Relaxed structures from a DFT study of the asymmetric 70.5° tilt grain boundary about [110], (0 0 1)/(-2 2 1) in CsCl-type RuAl

They can include metastable forms and reference structures, such as a clean host or a free molecule. Learned potentials proposed many of the starting structures, and made any amorphous part.

A form of the boundary (96 Al and 96 Ru atoms), relaxed in r2SCAN:
192
Lattice="8.9491 0 -0.0038 0 8.9491 0.0025 -0.6075 -2.3747 32.4522" pbc="T T T"
Al 0 1.485 0.013
Al 2.968 1.487 0.004
Al 5.984 1.481 0.021
Al 0 4.475 0
Al 5.972 4.478 0.01
Al 5.967 7.472 -0.003
Ru 1.497 -0.009 1.507
Ru 4.462 -0.007 1.48
Ru 7.466 -0.009 1.508
Ru 1.497 2.982 1.509
Ru 4.468 2.974 1.482
Ru 7.461 2.983 1.519
Ru 1.496 5.977 1.473
Ru 4.453 5.988 1.469
Ru 7.472 5.97 1.482
Al 5.952 1.456 2.948
Al 0.036 4.49 2.95
Al 5.916 4.527 2.923
Al 0.038 1.455 2.988
Al 2.974 1.5 2.996
Al 3.012 4.481 2.959
Al 5.963 7.425 2.959
Al -0.008 7.463 2.998
Al 2.966 7.471 3
Ru 7.46 2.981 4.425
Ru 4.463 -0.004 4.461
Ru 7.447 -0.002 4.494
Ru 1.492 2.993 4.495
Ru 4.555 2.978 4.486
Ru 7.461 5.886 4.488
Ru 1.494 5.978 4.462
Ru 4.451 5.99 4.488
Ru 1.475 0.018 4.667
Al 2.962 4.531 5.816
Al 5.911 7.476 5.817
Al 3.066 1.532 5.853
Al 5.97 4.47 5.879
Al -0.038 7.373 5.854
Ru 8.717 1.719 5.969
Al 5.98 1.401 6.064
Al 0.096 4.464 6.066
Al 3.031 7.401 6.117
Al 1.262 0.229 7.392
Ru 4.372 3.087 7.369
Ru 7.356 6.067 7.368
Ru 7.548 -0.192 7.594
Ru 1.683 2.885 7.594
Ru 4.654 5.783 7.629
Al 8.158 2.279 8.327
Al 2.191 5.302 8.331
Al 5.132 8.246 8.332
Ru 2.713 7.721 8.733
Ru 5.688 1.75 8.757
Ru 8.686 4.746 8.759
Al 3.14 1.308 9.233
Al 6.124 4.313 9.238
Al 0.178 7.296 9.231
Ru 0.697 0.79 9.724
Ru 3.663 3.797 9.755
Ru 6.639 6.773 9.753
Al 7.195 0.265 10.294
Al 1.222 3.24 10.295
Al 4.17 6.267 10.278
Ru 4.673 -0.166 10.746
Ru 7.63 2.806 10.704
Ru 1.654 5.764 10.745
Al 2.173 -0.684 11.246
Al 5.156 2.305 11.286
Al 8.131 5.28 11.288
Ru 2.69 1.801 11.741
Ru 5.647 4.789 11.732
Ru 8.636 7.746 11.739
Al 0.186 1.302 12.225
Al 3.158 4.296 12.277
Al 6.141 7.278 12.277
Ru 6.656 0.812 12.747
Ru 0.674 3.78 12.75
Ru 3.658 6.778 12.74
Al 4.167 0.308 13.242
Al 7.141 3.294 13.221
Al 1.179 6.27 13.24
Ru 1.672 -0.185 13.733
Ru 4.66 2.798 13.753
Ru 7.638 5.775 13.757
Al 8.14 -0.687 14.228
Al 2.175 2.296 14.232
Al 5.15 5.286 14.225
Ru 8.634 1.803 14.727
Ru 2.668 4.785 14.748
Ru 5.653 7.767 14.75
Al 6.154 1.302 15.223
Al 0.187 4.283 15.232
Al 3.166 7.272 15.216
Ru 3.667 0.805 15.736
Ru 6.649 3.792 15.726
Ru 0.682 6.772 15.733
Al 1.18 0.309 16.214
Al 4.164 3.292 16.226
Al 7.148 6.274 16.238
Ru 7.646 -0.188 16.719
Ru 1.679 2.792 16.726
Ru 4.661 5.778 16.717
Al 5.162 -0.689 17.236
Al 8.14 2.301 17.221
Al 2.174 5.282 17.23
Ru 2.674 -1.183 17.703
Ru 5.66 1.798 17.705
Ru -0.307 4.78 17.725
Al 3.178 1.297 18.228
Al 6.153 4.287 18.221
Al 0.188 7.27 18.224
Ru 0.69 0.809 18.695
Ru 3.668 3.785 18.699
Ru 6.655 6.769 18.719
Al 7.149 0.314 19.212
Al 1.187 3.289 19.232
Al 4.161 6.276 19.21
Ru 4.669 -0.195 19.713
Ru 7.654 2.803 19.703
Ru 1.671 5.771 19.705
Al 2.186 -0.694 20.175
Al 5.17 2.288 20.175
Al 8.142 5.282 20.228
Ru -0.308 -1.163 20.714
Ru 2.681 1.794 20.72
Ru 5.638 4.782 20.712
Al 0.197 1.303 21.165
Al 3.172 4.278 21.167
Al 6.155 7.268 21.207
Ru 6.674 0.819 21.708
Ru 0.698 3.777 21.749
Ru 3.655 6.75 21.707
Al 4.158 0.316 22.175
Al 7.106 3.343 22.157
Al 1.132 6.318 22.158
Ru 1.689 -0.19 22.699
Ru 4.665 2.786 22.698
Ru 7.631 5.794 22.729
Al 8.15 -0.713 23.222
Al 2.204 2.271 23.215
Al 5.188 5.275 23.22
Ru 5.614 -1.138 23.72
Ru -0.358 1.837 23.693
Ru 2.64 4.833 23.695
Al 3.196 -1.662 24.121
Al 6.137 1.282 24.121
Al 0.17 4.304 24.126
Ru 3.673 0.801 24.824
Ru 6.645 3.699 24.858
Ru 0.779 6.776 24.858
Ru 0.972 0.516 25.085
Ru 3.956 3.497 25.084
Al 7.066 6.355 25.06
Al 5.297 -0.818 26.335
Al 8.231 2.12 26.387
Al 2.348 5.183 26.388
Ru -0.389 4.864 26.484
Al 2.417 -0.892 26.636
Al 8.366 -0.789 26.598
Al 2.358 2.113 26.574
Al 5.365 2.053 26.637
Al 5.262 5.051 26.6
Ru 6.853 6.565 27.785
Ru 3.877 0.594 27.964
Ru 6.833 0.606 27.991
Ru 0.866 0.698 27.964
Ru 0.868 3.603 28.028
Ru 3.773 3.606 27.966
Ru 6.835 3.59 27.957
Ru 0.88 6.585 27.959
Ru 3.864 6.587 27.992
Al 5.361 -0.888 29.452
Al 8.336 -0.88 29.455
Al 2.365 -0.841 29.494
Al 2.412 2.057 29.53
Al 5.316 2.103 29.494
Al 8.292 2.094 29.503
Al 2.376 5.127 29.505
Al 5.354 5.083 29.457
Al 8.29 5.128 29.465
Ru 0.866 3.6 30.933
Ru 6.831 3.602 30.944
Ru 0.862 6.593 30.945
Ru 6.831 6.593 30.946
Ru 0.856 0.613 30.971
Ru 3.875 0.595 30.984
Ru 6.832 0.607 30.98
Ru 3.859 3.61 30.971
Ru 3.865 6.591 30.973
Al 2.355 2.105 32.442
Al 2.343 5.103 32.432
Al 8.328 5.098 32.44

A form of the boundary (99 Al and 99 Ru atoms), relaxed in r2SCAN:
198
Lattice="8.9491 0 -0.0043 0 8.9491 -0.0001 0.3703 -3.3495 33.3575" pbc="T T T"
Ru 4.475 0 0
Ru 7.447 0.005 0.005
Ru 1.5 2.982 0.006
Ru 4.472 2.988 0.007
Ru 7.45 2.979 0.004
Ru 1.483 5.97 -0.004
Ru 7.434 5.967 -0.006
Al 2.992 1.494 1.497
Al 5.961 1.494 1.5
Al 8.946 1.492 1.487
Al 2.989 4.474 1.499
Al 5.967 4.467 1.497
Al 8.943 4.469 1.48
Al 2.999 7.453 1.491
Al 5.96 7.46 1.493
Al 8.937 7.463 1.472
Ru 1.485 -0.003 2.96
Ru 4.476 0.005 3.002
Ru 7.462 -0.003 2.993
Ru 1.487 2.977 2.982
Ru 4.472 2.983 3.014
Ru 7.466 2.982 2.999
Ru 1.472 5.972 2.955
Ru 4.491 5.957 2.977
Ru 7.461 5.971 2.969
Al 2.94 1.474 4.448
Al 2.915 4.501 4.436
Al 2.978 7.429 4.42
Al 6.009 1.47 4.475
Al 8.948 1.494 4.469
Al 6.016 4.449 4.468
Al 8.985 4.467 4.458
Al 5.96 7.491 4.47
Al 8.951 7.482 4.46
Ru 4.437 2.974 5.931
Ru 4.491 5.911 5.934
Ru 7.454 5.999 5.909
Ru 1.457 0.021 5.953
Ru 4.448 0.008 5.973
Ru 7.53 2.946 6.044
Ru 1.473 5.998 5.955
Ru 7.489 0.055 6.136
Ru 1.495 2.901 6.149
Al 3.009 4.518 7.315
Al 8.877 4.606 7.284
Al 5.947 7.397 7.312
Al 2.934 7.477 7.279
Ru 5.791 1.726 7.393
Al 6.042 4.497 7.492
Al 3.072 1.404 7.647
Al 8.97 7.359 7.585
Ru 0.586 0.897 8.146
Ru 4.377 6.062 8.845
Al 7.231 0.288 8.852
Al 1.213 3.173 8.89
Ru 7.549 2.922 9.028
Ru 4.632 -0.245 9.065
Ru 1.667 5.781 9.056
Al 2.114 -0.652 9.738
Al 5.136 2.252 9.775
Al 8.172 5.312 9.813
Ru 2.679 1.746 10.199
Ru 5.713 4.727 10.201
Ru 8.664 7.758 10.173
Al 0.153 1.333 10.736
Al 3.131 4.286 10.684
Al 6.15 7.292 10.689
Ru 6.642 0.795 11.202
Ru 0.688 3.799 11.206
Ru 3.631 6.787 11.199
Al 4.169 0.305 11.704
Al 7.198 3.238 11.748
Al 1.165 6.274 11.708
Ru 1.673 -0.188 12.22
Ru 4.656 2.828 12.163
Ru 7.607 5.777 12.191
Al 8.129 -0.69 12.694
Al 2.169 2.31 12.699
Al 5.138 5.293 12.732
Ru 5.629 -1.182 13.177
Ru 8.64 1.788 13.219
Ru 2.669 4.807 13.187
Al 6.134 1.311 13.683
Al 0.175 4.294 13.686
Al 3.153 7.281 13.732
Ru 3.654 0.822 14.187
Ru 6.64 3.792 14.204
Ru 0.665 6.777 14.192
Al 1.175 0.306 14.701
Al 4.154 3.299 14.672
Al 7.131 6.283 14.672
Ru 7.625 -0.182 15.19
Ru 1.67 2.808 15.186
Ru 4.651 5.78 15.208
Al 5.142 -0.679 15.663
Al 8.133 2.301 15.691
Al 2.163 5.29 15.677
Ru 2.663 -1.178 16.199
Ru 5.643 1.804 16.181
Ru 8.629 4.792 16.173
Al 9.126 -1.675 16.675
Al 3.157 1.314 16.67
Al 6.147 4.285 16.687
Ru 0.675 0.807 17.184
Ru 3.66 3.796 17.177
Ru 6.641 6.777 17.158
Al 7.141 0.31 17.681
Al 1.17 3.298 17.666
Al 4.161 6.278 17.694
Ru 4.652 -0.181 18.15
Ru 7.634 2.792 18.172
Ru 1.678 5.782 18.168
Al 2.173 -0.684 18.686
Al 5.149 2.3 18.686
Al 8.128 5.293 18.657
Ru 8.638 -1.178 19.165
Ru 2.663 1.807 19.154
Ru 5.65 4.778 19.17
Al 6.15 -1.681 19.626
Al 9.128 1.305 19.672
Al 3.17 4.288 19.675
Ru 0.664 3.811 20.138
Ru 6.634 0.793 20.171
Ru 3.675 6.781 20.181
Al 4.165 0.306 20.626
Al 7.135 3.289 20.658
Al 1.175 6.289 20.663
Ru 7.631 5.788 21.138
Ru 1.697 -0.178 21.167
Ru 4.648 2.771 21.195
Al 2.106 2.361 21.609
Al 8.138 -0.675 21.65
Al 5.134 5.294 21.654
Ru 5.673 -1.188 22.158
Ru 8.615 1.8 22.151
Ru 2.661 4.805 22.156
Al 9.15 4.266 22.621
Al 3.153 -1.692 22.668
Al 6.172 1.313 22.674
Ru 0.639 -2.159 23.185
Ru 3.591 0.872 23.157
Ru 6.625 3.854 23.159
Al 1.131 0.287 23.544
Al 4.168 3.347 23.582
Al 7.19 6.252 23.619
Ru 7.637 -0.181 24.302
Ru 1.754 2.678 24.33
Ru 4.672 5.844 24.293
Ru 4.927 -0.463 24.513
Al 8.091 2.426 24.467
Al 2.073 5.311 24.506
Ru 8.718 4.703 25.212
Al 6.232 4.196 25.711
Al 0.334 -1.76 25.773
Al 3.261 1.103 25.865
Al 3.356 -1.798 26.046
Al 6.295 1.082 26.043
Ru 3.513 3.874 25.965
Al 6.37 -1.878 26.078
Al 0.426 0.994 26.073
Ru 7.808 2.698 27.209
Ru 1.814 5.544 27.221
Ru 1.773 2.653 27.314
Ru 1.849 -0.4 27.448
Ru 7.831 -0.398 27.403
Ru 4.812 -0.312 27.424
Ru 4.867 2.625 27.427
Ru 4.855 5.591 27.385
Ru 7.846 5.579 27.405
Al 0.352 -1.882 28.898
Al 3.343 -1.892 28.887
Al 6.326 -1.829 28.938
Al 6.389 1.098 28.921
Al 9.268 1.133 28.895
Al 3.288 1.15 28.89
Al 0.355 4.105 28.889
Al 3.294 4.13 28.882
Al 6.363 4.126 28.909
Ru 4.832 2.616 30.343
Ru 1.843 -0.371 30.389
Ru 4.812 -0.358 30.381
Ru 7.831 -0.373 30.403
Ru 1.837 2.617 30.359
Ru 7.816 2.622 30.375
Ru 1.841 5.603 30.365
Ru 4.828 5.595 30.356
Ru 7.819 5.602 30.398
Al 0.366 -1.863 31.885
Al 3.343 -1.861 31.864
Al 6.304 -1.854 31.866
Al 0.36 1.13 31.878
Al 3.337 1.133 31.861
Al 6.315 1.125 31.858
Al 0.358 4.107 31.871
Al 3.342 4.105 31.857
Al 6.311 4.105 31.86
Ru 4.831 2.612 33.35
Ru 1.856 5.594 33.352

A form of the boundary (98 Al and 98 Ru atoms), relaxed in r2SCAN:
196
Lattice="8.9491 0 0.0011 0 8.9491 -0.0026 -0.2025 0.1424 32.9123" pbc="T T T"
Al 1.504 1.488 0.006
Al 4.476 1.474 0.005
Al 7.453 1.495 0.008
Al 1.497 4.461 -0.001
Al 4.475 4.475 0
Al 7.456 4.478 0.001
Al 4.477 7.465 -0.005
Ru -0.007 2.998 1.493
Ru 2.994 2.996 1.479
Ru 5.961 2.989 1.481
Ru 0.001 5.971 1.494
Ru 2.995 5.966 1.502
Ru 5.955 5.968 1.505
Ru 0 8.934 1.486
Ru 2.984 8.932 1.494
Ru 5.96 8.938 1.498
Al 1.51 1.518 2.936
Al 4.46 1.495 2.958
Al 7.45 1.487 2.955
Al 1.521 4.48 2.988
Al 4.48 4.486 3.01
Al 7.426 4.499 2.982
Al 1.521 7.422 2.99
Al 4.484 7.431 3.025
Al 7.426 7.444 2.987
Ru 0.04 0.022 4.384
Ru -0.019 3.015 4.443
Ru 2.982 0.022 4.478
Ru 5.924 0.029 4.488
Ru 2.985 2.96 4.485
Ru 5.97 2.963 4.47
Ru -0.017 5.947 4.464
Ru 3.013 5.944 4.54
Ru 5.984 5.93 4.688
Al 7.483 7.646 5.743
Al 1.397 1.576 5.812
Al 7.486 1.479 5.89
Al 4.45 4.331 5.923
Al 1.439 4.505 5.949
Al 1.513 7.362 5.925
Al 7.448 4.23 6.048
Al 4.41 7.54 5.954
Al 4.651 1.528 6.075
Ru 2.795 0.192 7.218
Ru 8.582 6.159 7.244
Ru 0.084 8.94 7.394
Ru 2.936 2.936 7.471
Al 5.969 6.06 7.585
Ru 0.102 2.841 7.653
Ru 3.323 5.739 7.693
Ru 6.231 8.678 7.726
Al 6.768 2.082 8.54
Al 1.109 4.966 8.686
Al 4.006 7.922 8.784
Ru 4.326 1.563 8.965
Ru 7.391 4.516 8.983
Ru 1.403 7.515 8.973
Al 4.862 4.079 9.339
Al 1.776 1.117 9.435
Al 7.827 7.107 9.508
Ru 8.32 0.597 9.881
Ru 2.453 3.51 10.01
Ru 5.416 6.478 9.995
Al 5.878 0.054 10.519
Al 8.842 3.049 10.508
Al 2.914 6.024 10.528
Ru 6.333 2.553 10.959
Ru 0.408 5.544 10.999
Ru 3.355 8.533 11.029
Al 3.896 2.03 11.517
Al 6.878 5.018 11.5
Al 0.874 8.038 11.458
Ru 1.386 1.57 11.941
Ru 4.377 4.52 11.94
Ru 7.363 7.533 11.97
Al 7.851 1.07 12.459
Al 1.882 4.053 12.513
Al 4.872 7.017 12.481
Ru 5.372 0.553 12.992
Ru 8.35 3.542 12.98
Ru 2.379 6.542 12.98
Al 2.871 0.081 13.489
Al 5.862 3.05 13.466
Al 8.843 6.035 13.478
Ru 3.379 2.555 13.98
Ru 6.358 5.534 13.971
Ru 0.392 8.526 13.963
Al 3.878 5.037 14.443
Al 0.899 2.051 14.451
Al 6.868 8.012 14.461
Ru 7.357 1.557 14.964
Ru 1.388 4.545 14.978
Ru 4.37 7.523 14.967
Al 4.87 1.064 15.462
Al 7.85 4.046 15.452
Al 1.886 7.031 15.459
Ru 2.384 0.566 15.968
Ru 5.367 3.547 15.966
Ru 8.355 6.529 15.969
Al 2.883 3.049 16.46
Al 5.867 6.032 16.452
Al -0.099 9.015 16.454
Ru 0.396 2.553 16.943
Ru 3.384 5.535 16.947
Ru 6.367 8.516 16.944
Al 6.865 2.05 17.454
Al 0.901 5.036 17.46
Al 3.88 8.018 17.45
Ru 4.38 1.558 17.946
Ru 7.362 4.536 17.935
Ru 1.393 7.525 17.948
Al 1.883 1.07 18.451
Al 4.873 4.045 18.47
Al 7.851 7.031 18.462
Ru 8.359 0.556 18.949
Ru 2.393 3.548 18.941
Ru 5.371 6.527 18.932
Al -0.093 3.047 19.434
Al 2.889 6.032 19.446
Al 5.879 9.001 19.424
Ru 6.372 2.539 19.933
Ru 0.401 5.54 19.933
Ru 3.379 8.528 19.92
Al 3.879 2.065 20.432
Al 6.868 5.029 20.399
Al 0.9 8.012 20.454
Ru 1.388 1.548 20.943
Ru 4.374 4.561 20.973
Ru 7.364 7.512 20.971
Al 1.873 4.063 21.412
Al 4.854 7.052 21.395
Al 7.877 1.044 21.454
Ru 5.396 0.549 21.883
Ru 8.342 3.538 21.914
Ru 2.418 6.529 21.953
Al 5.836 3.058 22.384
Al -0.092 6.033 22.404
Al 2.873 9.028 22.394
Ru 3.334 2.603 22.918
Ru 6.297 5.571 22.902
Ru 0.431 8.485 23.032
Al 0.924 1.975 23.404
Al 6.974 7.965 23.477
Al 3.889 5.003 23.573
Ru 7.348 1.567 23.939
Ru 1.359 4.566 23.929
Ru 4.425 7.519 23.947
Al 4.745 1.16 24.128
Al 7.642 4.115 24.227
Al 1.982 7 24.372
Ru 2.52 0.403 25.187
Ru 5.428 3.343 25.219
Al 2.782 3.021 25.327
Ru 8.649 6.24 25.259
Ru 5.814 6.146 25.442
Ru 8.667 0.141 25.519
Ru 0.169 2.923 25.669
Ru 5.955 8.89 25.694
Al 4.1 7.554 26.838
Al 1.303 4.852 26.864
Al 4.34 1.541 26.958
Al 7.238 1.72 26.987
Al 7.312 4.576 26.963
Al 4.301 4.751 26.99
Al 1.265 7.603 27.023
Al 7.354 7.506 27.101
Al 1.268 1.436 27.169
Ru 2.766 3.152 28.224
Ru 5.737 3.138 28.372
Ru 8.768 3.135 28.449
Ru 2.781 6.119 28.442
Ru 5.765 6.122 28.427
Ru 2.827 9.053 28.424
Ru 5.769 9.06 28.435
Ru 8.77 6.067 28.47
Ru 8.711 9.06 28.528
Al 1.324 1.638 29.925
Al 4.267 1.65 29.887
Al 7.229 1.659 29.922
Al 1.325 4.583 29.931
Al 4.27 4.596 29.902
Al 7.229 4.601 29.924
Al 1.3 7.594 29.957
Al 4.291 7.586 29.955
Al 7.24 7.564 29.976
Ru 2.791 0.144 31.415
Ru 5.767 0.15 31.418
Ru 8.751 0.148 31.426
Ru 2.795 3.114 31.408
Ru 5.755 3.115 31.41
Ru 8.749 3.11 31.418
Ru -0.192 6.084 31.418
Ru 2.789 6.092 31.432
Ru 5.757 6.086 31.434
Al 1.298 7.586 32.904
Al 7.247 7.593 32.906

A form of the boundary (96 Al and 96 Ru atoms), relaxed in r2SCAN:
192
Lattice="8.9491 0 -0.0054 0 8.9491 0.0065 2.3041 -2.2991 32.2783" pbc="T T T"
Ru 2.986 1.486 0.007
Ru 5.962 1.487 -0.001
Ru 8.927 1.509 -0.002
Ru 2.967 4.502 0
Ru 5.962 4.471 0.003
Ru 0.003 7.463 0.005
Ru 2.967 7.486 0.004
Al 1.489 0 1.496
Al 4.476 0 1.497
Al 7.458 -0.007 1.5
Al 1.492 2.982 1.479
Al 4.474 2.986 1.493
Al 7.456 2.982 1.484
Al 1.491 5.968 1.484
Al 4.484 5.965 1.497
Al 7.453 5.97 1.494
Ru 2.974 1.501 2.987
Ru 5.973 1.503 2.99
Ru 8.946 1.501 2.972
Ru 2.974 4.479 2.971
Ru 5.974 4.46 2.996
Ru 8.951 4.473 2.969
Ru 2.974 7.45 2.989
Ru 8.963 7.448 2.995
Ru 5.971 7.452 2.99
Al 4.464 0.011 4.404
Al 1.471 0.05 4.458
Al 7.496 -0.011 4.456
Al 1.5 2.975 4.467
Al 4.422 3.005 4.46
Al 7.471 2.971 4.483
Al 4.485 5.926 4.459
Al 1.505 5.954 4.484
Al 7.453 5.97 4.456
Ru 5.845 1.509 5.912
Ru 8.913 4.511 5.916
Ru 5.948 7.476 5.927
Ru 2.968 7.579 5.913
Ru 8.964 1.49 5.991
Ru 2.983 4.459 5.995
Ru 3.042 1.433 6.15
Ru 5.929 4.374 6.119
Ru 9.047 7.496 6.119
Al 7.337 0.135 7.241
Al 1.384 3.089 7.245
Al 4.342 6.087 7.24
Al 7.463 5.96 7.273
Ru 4.559 -0.083 7.607
Al 7.539 2.961 7.553
Al 1.514 5.886 7.551
Ru 2.089 -0.559 8.123
Ru 5.034 2.387 8.128
Al 2.716 1.76 8.849
Al 5.678 4.718 8.855
Al 8.707 7.746 8.854
Ru 9.085 1.379 8.973
Ru 3.096 4.342 8.972
Ru 6.101 7.325 8.966
Al 6.593 0.887 9.715
Al 3.591 6.832 9.716
Al 9.609 3.815 9.776
Ru 7.136 3.288 10.148
Ru 1.189 6.289 10.147
Ru 4.156 0.32 10.154
Al 1.617 -0.129 10.703
Al 4.604 2.859 10.703
Al 7.609 5.816 10.659
Ru 8.08 -0.651 11.153
Ru 2.146 2.33 11.191
Ru 5.129 5.344 11.155
Al 8.617 1.824 11.645
Al 2.654 4.808 11.646
Al 5.625 7.801 11.666
Ru 6.098 1.343 12.163
Ru 9.088 4.338 12.154
Ru 3.134 7.326 12.164
Al 6.603 3.837 12.65
Al 9.589 6.824 12.649
Al 3.621 0.854 12.694
Ru 1.131 0.357 13.171
Ru 4.121 3.344 13.172
Ru 7.108 6.319 13.156
Al 7.599 -0.144 13.646
Al 4.621 5.826 13.649
Al 1.631 2.846 13.655
Ru 8.095 2.34 14.148
Ru 2.136 5.332 14.148
Ru 5.117 -0.64 14.158
Al 5.613 1.845 14.647
Al 8.601 4.825 14.635
Al 2.631 7.814 14.646
Ru 6.114 4.332 15.149
Ru 9.094 7.313 15.148
Ru 3.124 1.355 15.164
Al 9.588 0.853 15.648
Al 3.626 3.841 15.648
Al 6.609 6.817 15.641
Ru 7.107 0.351 16.139
Ru 10.091 3.337 16.135
Ru 4.126 6.323 16.142
Al 4.625 -0.144 16.641
Al 7.608 2.833 16.633
Al 1.645 5.821 16.633
Ru 2.14 -0.639 17.133
Ru 5.12 2.342 17.133
Ru 8.11 5.319 17.117
Al 8.603 -1.141 17.635
Al 2.633 1.848 17.646
Al 5.621 4.828 17.635
Ru 9.098 1.342 18.134
Ru 3.139 4.333 18.133
Ru 6.117 7.314 18.124
Al 6.613 0.848 18.633
Al 9.603 3.828 18.626
Al 3.634 6.818 18.635
Ru 4.126 0.355 19.125
Ru 7.113 3.329 19.109
Ru 10.103 6.317 19.111
Al 1.645 -0.15 19.633
Al 4.631 2.837 19.632
Al 7.613 5.819 19.588
Ru 8.1 -0.652 20.117
Ru 2.146 2.336 20.127
Ru 5.136 5.331 20.118
Al 5.609 -1.127 20.615
Al 8.58 1.866 20.636
Al 2.617 4.85 20.637
Ru 6.105 1.329 21.126
Ru 9.088 4.343 21.09
Ru 3.154 7.325 21.129
Al 3.624 0.857 21.622
Al 6.629 3.814 21.579
Al 9.616 6.803 21.578
Ru 10.045 0.385 22.134
Ru 4.098 3.385 22.133
Ru 7.077 6.354 22.127
Al 1.625 2.858 22.505
Al 7.642 -0.159 22.565
Al 4.641 5.787 22.566
Ru 5.133 -0.651 23.316
Ru 8.138 2.332 23.309
Ru 2.149 5.295 23.309
Al 2.527 -1.072 23.427
Al 5.556 1.956 23.427
Al 8.518 4.913 23.432
Ru 9.145 -1.716 24.152
Ru 6.2 4.287 24.153
Al 9.72 0.788 24.73
Al 3.695 3.713 24.728
Ru 6.675 6.756 24.675
Al 6.892 0.586 25.041
Al 3.771 0.713 25.009
Al 9.85 3.584 25.036
Al 3.897 6.539 25.041
Ru 8.192 5.241 26.132
Ru 2.186 -0.822 26.162
Ru 5.305 2.299 26.162
Ru 8.251 2.214 26.287
Ru 2.27 5.184 26.29
Ru 8.266 -0.906 26.368
Ru 5.286 -0.803 26.354
Ru 2.321 2.163 26.365
Ru 5.389 5.165 26.369
Al 3.781 0.704 27.825
Al 6.749 0.747 27.823
Al 9.729 0.72 27.798
Al 3.763 3.703 27.799
Al 6.811 3.669 27.821
Al 9.734 3.698 27.814
Al 9.763 6.624 27.823
Al 3.737 6.684 27.825
Al 6.77 6.663 27.878
Ru 2.271 -0.774 29.286
Ru 5.263 -0.778 29.291
Ru 8.26 -0.776 29.292
Ru 2.283 2.201 29.312
Ru 5.26 2.214 29.286
Ru 8.26 2.195 29.31
Ru 2.288 5.172 29.309
Ru 5.261 5.171 29.291
Ru 8.26 5.173 29.294
Al 3.781 0.704 30.788
Al 6.75 0.708 30.785
Al 9.743 0.706 30.797
Al 3.778 3.692 30.797
Al 6.76 3.688 30.789
Al 9.742 3.691 30.803
Al 3.776 6.681 30.782
Al 6.758 6.673 30.784
Al 9.745 6.673 30.785
Ru 2.304 2.175 32.278
Ru 8.248 5.187 32.275
